Relaxed structures from a DFT study of cyclo[CH(Si)CHCHCHCH] adsorbed on Ni-terminated δ-Ni2Si(100) (axes b < a < c)

They can include metastable forms and reference structures, such as a clean host or a free molecule. Learned potentials proposed many of the starting structures, and made any amorphous part.

A slab (C5H5Ni48Si25), relaxed in rev-vdW-DF2 with the first 32 atoms held:
83
Lattice="10.2355 0 0 -0.551 10.2207 0 0 0 22.5" pbc="T T F"
Ni 0.311 1.679 6
Ni 7.85 4.234 6
Ni 5.154 6.789 6
Ni 2.457 9.344 6
Ni 4.737 0.949 6.646
Ni 2.041 3.504 6.646
Ni 9.58 6.059 6.646
Ni 6.883 8.614 6.646
Si 9.008 0.055 6.872
Si 6.311 2.61 6.872
Si 3.615 5.165 6.872
Si 0.918 7.72 6.872
Si 2.542 1.332 7.232
Si -0.155 3.887 7.232
Si 7.384 6.443 7.232
Si 4.687 8.998 7.232
Ni 8.507 2.226 7.459
Ni 5.81 4.782 7.459
Ni 3.114 7.337 7.459
Ni 0.417 9.892 7.459
Ni 6.777 0.401 8.104
Ni 4.081 2.956 8.104
Ni 1.384 5.511 8.104
Ni 8.923 8.067 8.104
Ni 0.762 2.154 8.508
Ni 8.3 4.709 8.508
Ni 5.604 7.264 8.508
Ni 2.907 9.819 8.508
Ni 9.268 0.329 9.154
Ni 6.571 2.884 9.154
Ni 3.874 5.439 9.154
Ni 1.178 7.994 9.154
Si 2.32 3.769 9.332
Si 9.837 6.331 9.273
Si 7.133 8.907 9.332
Si 5.004 1.23 9.392
Si 8.736 2.454 9.785
Si 6.025 5.023 9.785
Si 3.34 7.574 9.793
Si 0.641 10.13 9.793
Ni 2.782 1.579 9.94
Ni 0.097 4.121 9.873
Ni 7.604 6.706 9.872
Ni 4.921 9.251 9.94
Ni 7.222 0.881 10.578
Ni 4.536 3.426 10.578
Ni 1.806 5.921 10.584
Ni 9.309 8.51 10.585
Ni 7.871 4.255 10.938
Ni 2.49 9.379 11.049
Ni 0.294 1.683 11.077
Ni 5.16 6.773 11.076
Ni 9.513 5.988 11.453
Ni 4.704 0.914 11.625
Ni 2.043 3.49 11.559
Ni 6.87 8.617 11.559
Si 0.836 7.632 12.054
Si -0.106 3.817 12.158
Si 7.312 6.488 12.158
Si 2.495 1.316 12.262
Si 3.539 5.096 12.299
Ni 3.06 7.304 12.262
Si 4.674 8.95 12.262
Ni 0.388 9.835 12.261
Si 8.393 10.196 12.3
Ni 8.449 2.243 12.374
Ni 5.83 4.726 12.373
Si 6.172 2.463 12.492
Ni 6.744 0.315 12.946
Ni 3.996 2.919 12.946
Ni 1.231 5.509 12.996
Ni 8.931 7.913 12.996
Si 7.862 4.247 13.327
C 0.095 5.103 14.726
C 8.813 5.249 14.732
C 8.591 6.757 14.725
C 0.683 6.386 14.826
C -0.392 7.408 14.826
H 0.556 4.194 15.117
H 7.661 7.172 15.119
H 1.661 6.588 15.266
H -0.239 8.397 15.262
H 8.422 4.836 15.683

A slab (C5H5Ni48Si25), relaxed in rev-vdW-DF2 with the first 32 atoms held:
83
Lattice="10.2355 0 0 -0.551 10.2207 0 0 0 22.5" pbc="T T F"
Ni 0.311 1.679 6
Ni 7.85 4.234 6
Ni 5.154 6.789 6
Ni 2.457 9.344 6
Ni 4.737 0.949 6.646
Ni 2.041 3.504 6.646
Ni 9.58 6.059 6.646
Ni 6.883 8.614 6.646
Si 9.008 0.055 6.872
Si 6.311 2.61 6.872
Si 3.615 5.165 6.872
Si 0.918 7.72 6.872
Si 2.542 1.332 7.232
Si -0.155 3.887 7.232
Si 7.384 6.443 7.232
Si 4.687 8.998 7.232
Ni 8.507 2.226 7.459
Ni 5.81 4.782 7.459
Ni 3.114 7.337 7.459
Ni 0.417 9.892 7.459
Ni 6.777 0.401 8.104
Ni 4.081 2.956 8.104
Ni 1.384 5.511 8.104
Ni 8.923 8.067 8.104
Ni 0.762 2.154 8.508
Ni 8.3 4.709 8.508
Ni 5.604 7.264 8.508
Ni 2.907 9.819 8.508
Ni 9.268 0.329 9.154
Ni 6.571 2.884 9.154
Ni 3.874 5.439 9.154
Ni 1.178 7.994 9.154
Si 9.822 6.314 9.201
Si 4.998 1.224 9.375
Si 2.32 3.76 9.379
Si 7.123 8.907 9.379
Si 8.74 2.461 9.802
Si 6.032 5.027 9.802
Si 3.363 7.573 9.764
Si 0.639 10.154 9.764
Ni 0.097 4.126 9.881
Ni 7.609 6.706 9.881
Ni 2.782 1.579 9.975
Ni 4.921 9.251 9.975
Ni 7.191 0.857 10.546
Ni 4.514 3.394 10.546
Ni 1.903 5.879 10.603
Ni 9.262 8.605 10.603
Ni 2.507 9.397 10.93
Ni 0.371 1.692 11.057
Ni 7.85 4.234 11.09
Ni 5.164 6.849 11.057
Ni 9.526 6.003 11.386
Ni 4.726 0.937 11.614
Ni 2.001 3.516 11.64
Ni 6.897 8.575 11.64
Si 0.85 7.648 11.661
Si -0.181 3.891 12.187
Si 7.389 6.416 12.187
Si 2.545 1.347 12.333
Ni 8.513 2.168 12.254
Si 6.272 2.568 12.311
Ni 5.752 4.784 12.254
Ni 3.085 7.385 12.334
Si 4.702 9.002 12.333
Ni 0.466 9.866 12.335
Si 3.495 5.125 12.351
Si 8.424 10.154 12.351
Ni 6.772 0.386 12.916
Ni 4.066 2.95 12.916
Ni 1.182 5.698 13.021
Ni 9.12 7.875 13.021
Si 1.793 8.644 13.675
C 0.004 5.678 14.799
C 9.164 6.698 14.799
H -0.197 4.625 14.995
H 8.123 6.44 14.994
C 1.229 6.32 15.058
C 9.739 7.955 15.058
C 0.989 7.795 15.249
H 2.131 5.831 15.425
H 9.202 8.83 15.425
H 1.383 8.211 16.187
